Relaxed crystal structures

KLa(CO3)2 (I-42d), relaxed in r2SCAN:
{"group": "I-42d", "cell": {"a": 6.581, "c": 15.927}, "sites": [["La", "4a", 0, 0, 0], ["K", "4b", 0, 0, 0.5], ["C", "8d", 0.2051, 0.25, 0.125], ["O", "8d", 0.0068, 0.25, 0.125], ["O", "16e", 0.2997, 0.1657, 0.064]]}

K2LaIO6 (P-31c), relaxed in r2SCAN:
{"group": "P-31c", "cell": {"a": 6.008, "c": 11.564}, "sites": [["La", "2a", 0, 0, 0.25], ["I", "2c", "1/3", "2/3", 0.25], ["K", "4f", "1/3", "2/3", 0.5499], ["O", "12i", 0.3113, 0.3993, 0.3446]]}

K2LaIO6 (P63/mmc), relaxed in r2SCAN:
{"group": "P6_3/mmc", "cell": {"a": 5.784, "c": 10.679}, "sites": [["K", "4f", "1/3", "2/3", 0.5866], ["La", "2c", "1/3", "2/3", 0.25], ["I", "2a", 0, 0, 0], ["O", "12k", 0.1546, 0.3092, 0.1013]]}

KLa(CO3)2 (P-421m), relaxed in r2SCAN:
{"group": "P-42_1m", "cell": {"a": 7.108, "c": 6.468}, "sites": [["La", "2a", 0, 0, 0], ["K", "2c", 0, 0.5, 0.5835], ["C", "4e", 0.1752, 0.6752, 0.194], ["O", "4e", 0.1893, 0.6893, -0.0088], ["O", "8f", 0.2827, 0.5604, 0.2888]]}

KLaOsO6 (P312), relaxed in r2SCAN:
{"group": "P312", "cell": {"a": 5.791, "c": 5.485}, "sites": [["K", "1a", 0, 0, 0], ["La", "1d", "1/3", "2/3", 0.5], ["Os", "1f", "2/3", "1/3", 0.5], ["O", "6l", 0.6567, 0.066, 0.6926]]}

KLaS4 (I-42d), relaxed in r2SCAN:
{"group": "I-42d", "cell": {"a": 8.256, "c": 9.987}, "sites": [["La", "4a", 0, 0, 0], ["K", "4b", 0, 0, 0.5], ["S", "16e", 0.1579, 0.3154, 0.0349]]}

K2LaS4Cl (I-42d), relaxed in r2SCAN:
{"group": "I-42d", "cell": {"a": 9.56, "c": 10.011}, "sites": [["La", "4a", 0, 0, 0], ["Cl", "4b", 0, 0, 0.5], ["K", "8d", 0.3742, 0.25, 0.125], ["S", "16e", 0.0531, 0.3044, 0.0324]]}

K2LaS4Br (I-42d), relaxed in r2SCAN:
{"group": "I-42d", "cell": {"a": 9.688, "c": 10.22}, "sites": [["La", "4a", 0, 0, 0], ["Br", "4b", 0, 0, 0.5], ["K", "8d", 0.3541, 0.25, 0.125], ["S", "16e", 0.0406, 0.3042, 0.0345]]}
